Relaxed structures: Fm-3m CaO(100) on F-43m SiC(110)

6 cells of CaO(100) on 5 of SiC(110), with [01-3] along [1-11]; the film is strained by +1.5% and −4.3% in the plane and +1.0% along its normal. The learned potential PET-MAD placed the film on the substrate, for up to three pairs of terminations. DFT then relaxed up to 6 Å on each side of the interface, with the rest of the substrate held and the rest of the film rigid, and the same atoms of each slab alone.

The interface (60 C, 48 Ca, 48 O and 60 Si atoms), relaxed in r2SCAN+rVV10:
216
Lattice="-6.1523 4.3503 0 -3.0762 -8.7007 0 0 0 50.4" pbc="T T F"
C -3.079 -7.572 7
C -6.155 -3.221 7
C -3.079 -3.221 7
C -6.155 1.129 7
C -3.079 1.129 7
Si -4.618 -6.748 7.238
Si -7.694 -2.398 7.238
Si -4.618 -2.398 7.238
Si -1.542 -2.398 7.238
Si -4.618 1.952 7.238
Si -3.077 -8.698 8.469
C -7.692 -5.41 8.507
C -4.616 -5.41 8.507
Si -6.153 -4.348 8.469
Si -3.077 -4.348 8.469
C -7.692 -1.059 8.507
C -4.616 -1.059 8.507
C -1.54 -1.059 8.507
Si -6.153 0.003 8.469
Si -3.077 0.003 8.469
C -3.078 -7.616 10.051
Si -4.616 -6.528 10.078
C -6.154 -3.266 10.051
C -3.078 -3.266 10.051
Si -7.692 -2.178 10.078
Si -4.616 -2.178 10.078
Si -1.539 -2.178 10.078
C -6.154 1.084 10.051
C -3.078 1.085 10.051
Si -4.616 2.173 10.078
Si -3.077 -8.698 11.592
C -7.692 -5.434 11.596
C -4.616 -5.434 11.596
Si -6.153 -4.348 11.592
Si -3.077 -4.348 11.592
C -7.692 -1.084 11.596
C -4.616 -1.084 11.596
C -1.54 -1.084 11.596
Si -6.153 0.002 11.592
Si -3.077 0.002 11.592
C -3.076 -7.613 13.131
Si -4.614 -6.526 13.131
C -6.152 -3.263 13.131
C -3.076 -3.263 13.131
Si -7.69 -2.175 13.131
Si -4.614 -2.175 13.131
Si -1.538 -2.175 13.131
C -6.152 1.088 13.131
C -3.076 1.088 13.131
Si -4.614 2.175 13.131
C -4.614 -5.438 14.669
Si -6.152 -4.35 14.669
Si -3.076 -4.35 14.669
C -7.69 -1.088 14.669
C -4.614 -1.088 14.669
C -1.538 -1.088 14.669
Si -6.152 0 14.669
Si -3.076 0 14.669
Si 0 0 14.669
C -4.614 3.263 14.669
C -3.076 -7.613 16.207
Si -4.614 -6.526 16.207
C -6.152 -3.263 16.207
C -3.076 -3.263 16.207
Si -7.69 -2.175 16.207
Si -4.614 -2.175 16.207
Si -1.538 -2.175 16.207
C -6.152 1.088 16.207
C -3.076 1.088 16.207
Si -4.614 2.175 16.207
C -4.614 -5.438 17.745
Si -6.152 -4.35 17.745
Si -3.076 -4.35 17.745
C -7.69 -1.088 17.745
C -4.614 -1.088 17.745
C -1.538 -1.088 17.745
Si -6.152 0 17.745
Si -3.076 0 17.745
Si 0 0 17.745
C -4.614 3.263 17.745
C -3.075 -7.617 19.313
Si -4.611 -6.524 19.299
C -6.145 -3.27 19.298
C -3.071 -3.257 19.27
Si -7.689 -2.187 19.288
Si -4.615 -2.178 19.278
Si -1.532 -2.164 19.278
C -6.152 1.097 19.268
C -3.08 1.1 19.274
Si -4.614 2.194 19.293
C -4.61 -5.46 20.849
C -7.681 -5.436 20.833
Si -3.083 -4.377 20.77
C -7.694 -1.113 20.829
C -4.612 -1.088 20.809
C -1.531 -1.075 20.806
Si -6.154 -0.012 20.768
Si -3.065 0.005 20.785
Si -6.147 -4.357 20.857
Si -9.217 -4.342 20.892
C -3.079 -3.216 22.281
Si -1.545 -2.171 22.334
C -6.139 1.154 22.292
C -6.155 -3.265 22.417
Si -7.69 -2.217 22.424
Si -4.645 -2.19 22.372
C -3.044 1.111 22.362
Si -4.574 2.209 22.411
C -3.077 -7.646 22.537
Si -4.575 -6.513 22.473
Si -3.049 -4.496 23.549
Si -6.142 -0.157 23.516
Si -3.073 -0.272 23.55
C -4.555 -5.326 23.935
C -1.601 -1.208 23.9
C -7.661 -1.002 23.877
C -4.645 -1.044 23.854
C -4.553 3.218 23.903
Si -6.167 -4.36 23.994
Si -6.164 4.047 24.069
O -6.261 -3.548 25.476
O -0.168 0.017 25.746
Ca -3.028 -6.491 25.855
Ca -5.8 -1.158 26.316
Ca -7.363 -5.543 26.41
Ca -1.331 -2.583 26.352
Ca -4.292 -3.985 26.606
Ca -2.898 0.368 26.57
O -5.172 1.035 26.614
O -2.073 -4.65 26.69
O -3.539 -1.826 26.748
O -5.155 -6.209 26.764
O -7.472 -5.401 28.896
Ca -2.016 -4.731 28.931
O -1.234 -2.491 28.936
O -5.905 -1.14 28.926
O -2.777 0.35 28.944
Ca -5.158 1.072 28.917
Ca -5.082 -6.176 28.973
O -4.413 -3.975 28.972
Ca -3.566 -1.819 28.981
Ca -0.483 -0.33 29.026
O -2.766 -6.912 29.058
Ca -6.687 -3.261 29.084
Ca -2.81 -6.887 31.38
O -5.117 -6.162 31.38
Ca -7.424 -5.437 31.38
O -2.041 -4.712 31.38
Ca -4.348 -3.987 31.38
O -6.655 -3.262 31.38
Ca -1.272 -2.537 31.38
O -3.579 -1.812 31.38
Ca -5.886 -1.087 31.38
O -0.503 -0.362 31.38
Ca -2.81 0.363 31.38
O -5.117 1.088 31.38
O -2.81 -6.887 33.8
Ca -5.117 -6.162 33.8
O -7.424 -5.437 33.8
Ca -2.041 -4.712 33.8
O -4.348 -3.987 33.8
Ca -6.655 -3.262 33.8
O -1.272 -2.537 33.8
Ca -3.579 -1.812 33.8
O -5.886 -1.087 33.8
Ca -0.503 -0.362 33.8
O -2.81 0.363 33.8
Ca -5.117 1.088 33.8
Ca -2.81 -6.887 36.22
O -5.117 -6.162 36.22
Ca -7.424 -5.437 36.22
O -2.041 -4.712 36.22
Ca -4.348 -3.987 36.22
O -6.655 -3.262 36.22
Ca -1.272 -2.537 36.22
O -3.579 -1.812 36.22
Ca -5.886 -1.087 36.22
O -0.503 -0.362 36.22
Ca -2.81 0.363 36.22
O -5.117 1.088 36.22
O -2.81 -6.887 38.639
Ca -5.117 -6.162 38.639
O -7.424 -5.437 38.639
Ca -2.041 -4.712 38.639
O -4.348 -3.987 38.639
Ca -6.655 -3.262 38.639
O -1.272 -2.537 38.639
Ca -3.579 -1.812 38.639
O -5.886 -1.087 38.639
Ca -0.503 -0.362 38.639
O -2.81 0.363 38.639
Ca -5.117 1.088 38.639
Ca -2.808 -6.89 41.046
O -5.119 -6.162 41.034
Ca -7.423 -5.44 41.046
O -2.043 -4.712 41.034
Ca -4.347 -3.99 41.046
O -6.657 -3.262 41.034
Ca -1.27 -2.54 41.046
O -3.581 -1.812 41.034
Ca -5.885 -1.09 41.046
O -0.505 -0.362 41.034
Ca -2.808 0.36 41.046
O -5.119 1.089 41.034
O -2.811 -6.89 43.397
Ca -5.116 -6.166 43.435
O -7.425 -5.44 43.397
Ca -2.04 -4.715 43.435
O -4.349 -3.99 43.397
Ca -6.654 -3.265 43.435
O -1.272 -2.539 43.397
Ca -3.578 -1.815 43.435
O -5.887 -1.089 43.397
Ca -0.502 -0.365 43.435
O -2.811 0.361 43.397
Ca -5.116 1.085 43.435

The strained slab of Fm-3m CaO(100) alone (48 Ca and 48 O atoms), relaxed in r2SCAN+rVV10:
96
Lattice="-6.1523 4.3503 0 -3.0762 -8.7007 0 0 0 30.24" pbc="T T F"
Ca -2.783 -6.882 6.705
O -5.091 -6.157 6.729
Ca -7.397 -5.432 6.705
O -2.015 -4.707 6.729
Ca -4.321 -3.982 6.705
O -6.629 -3.257 6.729
Ca -1.245 -2.532 6.705
O -3.553 -1.806 6.729
Ca -5.859 -1.082 6.705
O -0.477 -0.356 6.729
Ca -2.783 0.368 6.705
O -5.091 1.094 6.729
O -2.784 -6.882 9.076
Ca -5.091 -6.157 9.087
O -7.398 -5.431 9.076
Ca -2.014 -4.707 9.087
O -4.322 -3.981 9.076
Ca -6.629 -3.256 9.087
O -1.246 -2.531 9.076
Ca -3.553 -1.806 9.087
O -5.86 -1.081 9.076
Ca -0.476 -0.356 9.087
O -2.784 0.369 9.076
Ca -5.091 1.094 9.087
Ca -2.784 -6.881 11.491
O -5.091 -6.156 11.491
Ca -7.398 -5.431 11.491
O -2.015 -4.706 11.491
Ca -4.322 -3.981 11.491
O -6.629 -3.256 11.491
Ca -1.246 -2.53 11.491
O -3.553 -1.805 11.491
Ca -5.86 -1.08 11.491
O -0.477 -0.355 11.491
Ca -2.784 0.37 11.491
O -5.091 1.095 11.491
O -2.784 -6.881 13.91
Ca -5.091 -6.156 13.91
O -7.398 -5.431 13.91
Ca -2.015 -4.706 13.91
O -4.322 -3.981 13.91
Ca -6.629 -3.256 13.91
O -1.246 -2.53 13.91
Ca -3.553 -1.805 13.91
O -5.86 -1.08 13.91
Ca -0.477 -0.355 13.91
O -2.784 0.37 13.91
Ca -5.091 1.095 13.91
Ca -2.784 -6.881 16.33
O -5.091 -6.156 16.33
Ca -7.398 -5.431 16.33
O -2.015 -4.706 16.33
Ca -4.322 -3.981 16.33
O -6.629 -3.256 16.33
Ca -1.246 -2.53 16.33
O -3.553 -1.805 16.33
Ca -5.86 -1.08 16.33
O -0.477 -0.355 16.33
Ca -2.784 0.37 16.33
O -5.091 1.095 16.33
O -2.784 -6.881 18.749
Ca -5.091 -6.156 18.749
O -7.398 -5.431 18.749
Ca -2.015 -4.706 18.749
O -4.322 -3.981 18.749
Ca -6.629 -3.256 18.749
O -1.246 -2.53 18.749
Ca -3.553 -1.805 18.749
O -5.86 -1.08 18.749
Ca -0.477 -0.355 18.749
O -2.784 0.37 18.749
Ca -5.091 1.095 18.749
O -5.093 -6.155 21.144
O -2.017 -4.705 21.144
O -6.631 -3.255 21.144
O -3.554 -1.805 21.144
O -0.478 -0.355 21.144
O -5.093 1.095 21.144
Ca -2.782 -6.884 21.156
Ca -7.396 -5.433 21.156
Ca -4.32 -3.983 21.156
Ca -1.244 -2.533 21.156
Ca -5.858 -1.083 21.156
Ca -2.782 0.367 21.156
O -2.784 -6.883 23.508
Ca -5.09 -6.159 23.545
O -7.398 -5.433 23.508
Ca -2.014 -4.709 23.545
O -4.322 -3.983 23.508
Ca -6.628 -3.259 23.545
O -1.246 -2.533 23.508
Ca -3.552 -1.808 23.545
O -5.86 -1.083 23.508
Ca -0.475 -0.358 23.545
O -2.784 0.367 23.508
Ca -5.09 1.092 23.545
